Relaxed structures: LiCdInSe3

In LiCdInSe3, one Se atom in 18 (next to 1 Cd, 2 In and 1 Li) was replaced by P or Cl. All runs used one cell of 36 atoms, in which the atoms and the lattice relaxed.

LiCdInSe3 (Cm), relaxed in r2SCAN:
{"group": "Cm", "cell": {"a": 14.097, "b": 4.235, "c": 6.02, "beta": 115.2}, "sites": [["Cd", "2a", 0.3382, 0, 0.3204], ["In", "2a", 0.1632, 0.5, 0.634], ["Li", "2a", 0.4998, 0.5, 0.9978], ["Se", "2a", 0.0022, 0.5, 0.2226], ["Se", "2a", 0.1618, 0, 0.8968], ["Se", "2a", 0.337, 0.5, 0.5854]]}

LiCdInSe3 (Cm), relaxed in r2SCAN+D3(BJ):
{"group": "Cm", "cell": {"a": 13.995, "b": 4.211, "c": 5.967, "beta": 115.14}, "sites": [["Cd", "2a", 0.3383, 0, 0.3202], ["In", "2a", 0.163, 0.5, 0.6341], ["Li", "2a", 0.4998, 0.5, 0.9979], ["Se", "2a", 0.0022, 0.5, 0.2193], ["Se", "2a", 0.1609, 0, 0.8978], ["Se", "2a", 0.3379, 0.5, 0.5876]]}

P substituting for Se (next to 1 Cd, 2 In and 1 Li) in LiCdInSe3 (Cm), 1 in 18, relaxed in r2SCAN:
36
Lattice="4.4593 -6.3347 5.4781 -4.4593 -6.3347 -5.4781 5.0776 0 -10.9075" pbc="T T T"
Li 0.63 -6.324 -16.352
Se 1.868 -6.334 -14.12
Li 5.089 -8.457 -10.874
Li 5.09 -4.223 -10.89
Se 2.539 -8.452 -10.355
Se 2.545 -4.223 -10.363
In 1.841 -10.558 -8.915
In 1.836 -6.329 -8.93
In 1.836 -2.117 -8.93
Se -0.729 -6.325 -8.67
Se 6.328 -8.447 -8.642
Se 6.302 -4.223 -8.629
Cd 5.627 -10.558 -7.216
Cd 5.629 -6.345 -7.197
Cd 5.629 -2.101 -7.197
Cd -1.284 -4.223 -7.096
Se 3.064 -10.558 -6.68
Se 3.052 -6.342 -6.681
Se 3.052 -2.104 -6.681
Li 2.514 -8.454 -5.436
Li 2.554 -4.223 -5.441
Se 0.004 -8.442 -4.892
Se 6.998 -6.329 -4.877
P 0.013 -4.223 -4.933
In -0.651 -10.558 -3.465
In -0.601 -6.225 -3.525
In -0.601 -2.222 -3.525
Se 3.731 -8.456 -3.192
Se 3.726 -4.223 -3.178
Cd 3.067 -6.35 -1.708
Cd 3.067 -2.096 -1.708
Se 0.552 -10.558 -1.217
Se 0.504 -6.349 -1.212
Se 0.504 -2.097 -1.212
Li 6.973 -6.327 0.042
Se 4.464 -6.339 0.586

P substituting for Se (next to 1 Cd, 2 In and 1 Li) in LiCdInSe3 (Cm), 1 in 18, relaxed in PBEsol:
36
Lattice="4.4297 -6.3009 5.4362 -4.4297 -6.3009 -5.4362 5.0115 0 -10.7976" pbc="T T T"
Li 0.599 -6.288 -16.202
Se 1.812 -6.299 -13.99
Li 5.028 -8.414 -10.766
Se 2.506 -8.406 -10.268
Se 2.516 -4.201 -10.276
In 1.805 -10.501 -8.827
In 1.798 -6.294 -8.843
In 1.798 -2.108 -8.843
Se 6.241 -8.403 -8.553
Se -0.763 -6.289 -8.589
Se 6.209 -4.201 -8.539
Cd 5.568 -10.501 -7.136
Cd 5.567 -6.313 -7.116
Cd 5.567 -2.088 -7.116
Cd -1.285 -4.201 -7.022
Se 3.026 -10.501 -6.596
Se 3.01 -6.309 -6.598
Se 3.01 -2.092 -6.598
Li 2.488 -8.409 -5.387
Li 2.532 -4.201 -5.389
Se 0.005 -8.395 -4.861
P 0.041 -4.201 -4.908
Se 6.936 -6.296 -4.832
In -0.599 -6.184 -3.502
In -0.599 -2.218 -3.502
In -0.655 -10.501 -3.435
Se 3.667 -8.413 -3.153
Se 3.666 -4.201 -3.14
Cd 3.035 -6.316 -1.683
Cd 3.035 -2.085 -1.683
Se 0.544 -10.501 -1.19
Se 0.49 -6.317 -1.186
Se 0.49 -2.084 -1.186
Li 6.917 -6.293 0.05
Li 0.021 -4.201 0.011
Se 4.435 -6.307 0.575

P substituting for Se (next to 1 Cd, 2 In and 1 Li) in LiCdInSe3 (Cm), 1 in 18, relaxed in r2SCAN+D3(BJ):
36
Lattice="4.4312 -6.299 5.4402 -4.4312 -6.299 -5.4402 5.0248 0 -10.8151" pbc="T T T"
Li 0.606 -6.287 -16.221
Se 1.832 -6.299 -14.019
Li 5.037 -8.411 -10.781
Se 2.52 -8.404 -10.274
Se 2.527 -4.199 -10.282
In 1.813 -6.293 -8.856
In 1.813 -2.106 -8.856
In 1.816 -10.498 -8.841
Se 6.263 -8.399 -8.579
Se -0.745 -6.289 -8.614
Se 6.233 -4.199 -8.565
Cd 5.574 -10.498 -7.151
Cd 5.575 -6.311 -7.131
Cd 5.575 -2.088 -7.131
Cd -1.286 -4.199 -7.04
Se 3.025 -10.498 -6.607
Se 3.012 -6.307 -6.608
Se 3.012 -2.092 -6.608
Li 2.491 -8.407 -5.392
Li 2.535 -4.199 -5.395
Se 0.012 -8.394 -4.86
P 0.031 -4.199 -4.905
Se 6.951 -6.293 -4.834
In -0.594 -6.187 -3.502
In -0.594 -2.212 -3.502
In -0.649 -10.498 -3.438
Se 3.686 -8.408 -3.173
Se 3.682 -4.199 -3.157
Cd 3.035 -6.316 -1.688
Cd 3.035 -2.083 -1.688
Se 0.537 -10.498 -1.191
Se 0.485 -6.315 -1.186
Se 0.485 -2.084 -1.186
Li 6.922 -6.291 0.048
Li 0.015 -4.199 0.017
Se 4.443 -6.303 0.581

Cl substituting for Se (next to 1 Cd, 2 In and 1 Li) in LiCdInSe3 (Cm), 1 in 18, relaxed in r2SCAN:
36
Lattice="4.4798 -6.4661 5.4314 -4.4798 -6.4661 -5.4314 5.0957 0 -10.8102" pbc="T T T"
Se 1.848 -6.476 -13.968
Li -1.9 -6.462 -10.852
Li 5.095 -4.311 -10.783
Se 2.565 -8.622 -10.252
Se 2.555 -4.311 -10.252
In 1.868 -10.777 -8.855
In 1.901 -6.468 -8.85
In 1.901 -2.153 -8.85
Se -0.682 -6.501 -8.579
Se 6.328 -8.612 -8.537
Se 6.328 -4.311 -8.525
Cd 5.657 -10.777 -7.145
Cd 5.626 -6.459 -7.12
Cd 5.626 -2.162 -7.12
Se 3.086 -10.777 -6.61
Se 3.056 -6.446 -6.576
Se 3.056 -2.176 -6.576
Li 2.58 -8.625 -5.421
Li -4.458 -6.482 -5.413
Li 2.43 -4.311 -5.398
Se 0.043 -8.679 -4.866
Se 7.045 -6.465 -4.821
Cl -0.091 -4.311 -4.843
In -0.668 -10.777 -3.435
In -0.662 -6.596 -3.428
Se 3.76 -4.311 -3.187
Se 3.798 -8.587 -3.148
Cd 3.013 -10.777 -1.94
Cd 3.105 -6.434 -1.72
Cd 3.105 -2.187 -1.72
Se 0.54 -10.777 -1.157
Se 0.547 -6.447 -1.172
Se 0.547 -2.175 -1.172
Li 0.021 -8.605 0.019
Se 4.522 -6.409 0.565
In 3.818 -8.492 2.003

Cl substituting for Se (next to 1 Cd, 2 In and 1 Li) in LiCdInSe3 (Cm), 1 in 18, relaxed in PBEsol:
36
Lattice="4.4494 -6.4327 5.3773 -4.4494 -6.4327 -5.3773 5.0506 0 -10.6938" pbc="T T T"
Se 1.794 -6.443 -13.821
Li -1.878 -6.437 -10.745
Li 5.053 -4.288 -10.679
Se 2.566 -8.578 -10.159
Se 2.55 -4.288 -10.161
In 1.857 -10.721 -8.772
In 1.893 -6.435 -8.76
In 1.893 -2.142 -8.76
Se -0.688 -6.471 -8.491
Se 6.244 -8.567 -8.444
Se 6.258 -4.288 -8.44
Cd 5.597 -10.721 -7.055
Cd 5.579 -6.419 -7.033
Cd 5.579 -2.158 -7.033
Se 3.049 -10.721 -6.513
Se 3.033 -6.402 -6.479
Se 3.033 -2.175 -6.479
Li 2.571 -8.573 -5.368
Li -4.419 -6.452 -5.38
Li 2.366 -4.288 -5.332
Se 0.056 -8.626 -4.825
Se 7.015 -6.432 -4.782
Cl -0.116 -4.288 -4.781
In -0.669 -10.721 -3.4
In -0.682 -6.57 -3.38
Se 3.721 -4.288 -3.157
Se 3.761 -8.539 -3.113
Cd 2.99 -10.721 -1.929
Cd 3.091 -6.399 -1.706
Cd 3.091 -2.178 -1.706
Se 0.54 -10.721 -1.129
Se 0.551 -6.409 -1.148
Se 0.551 -2.168 -1.148
Li 0.031 -8.558 -0.002
Se 4.505 -6.383 0.552
In 3.768 -8.44 1.997

Cl substituting for Se (next to 1 Cd, 2 In and 1 Li) in LiCdInSe3 (Cm), 1 in 18, relaxed in r2SCAN+D3(BJ):
36
Lattice="4.4523 -6.436 5.3871 -4.4523 -6.436 -5.3871 5.0433 0 -10.7048" pbc="T T T"
Se 1.811 -6.449 -13.85
Li -1.892 -6.431 -10.756
Li 5.043 -4.291 -10.68
Se 2.548 -8.582 -10.16
Se 2.537 -4.291 -10.159
In 1.846 -10.727 -8.773
In 1.879 -6.438 -8.765
In 1.879 -2.143 -8.765
Se 6.263 -8.568 -8.463
Se -0.695 -6.471 -8.51
Se 6.26 -4.291 -8.45
Cd 5.608 -10.727 -7.078
Cd 5.569 -6.429 -7.046
Cd 5.569 -2.152 -7.046
Se 3.051 -10.727 -6.53
Se 3.013 -6.413 -6.49
Se 3.013 -2.168 -6.49
Li 2.56 -8.586 -5.369
Li -4.43 -6.454 -5.372
Li 2.383 -4.291 -5.343
Se 0.054 -8.644 -4.828
Se 7 -6.436 -4.773
Cl -0.088 -4.291 -4.808
In -0.664 -10.727 -3.399
In -0.654 -6.567 -3.404
Se 3.717 -4.291 -3.169
Se 3.757 -8.546 -3.122
Cd 2.99 -10.727 -1.907
Cd 3.077 -6.402 -1.701
Cd 3.077 -2.179 -1.701
Se 0.526 -10.727 -1.122
Se 0.531 -6.416 -1.145
Se 0.531 -2.166 -1.144
Li 0.023 -8.563 0.015
Se 4.507 -6.374 0.559
In 3.798 -8.45 1.983
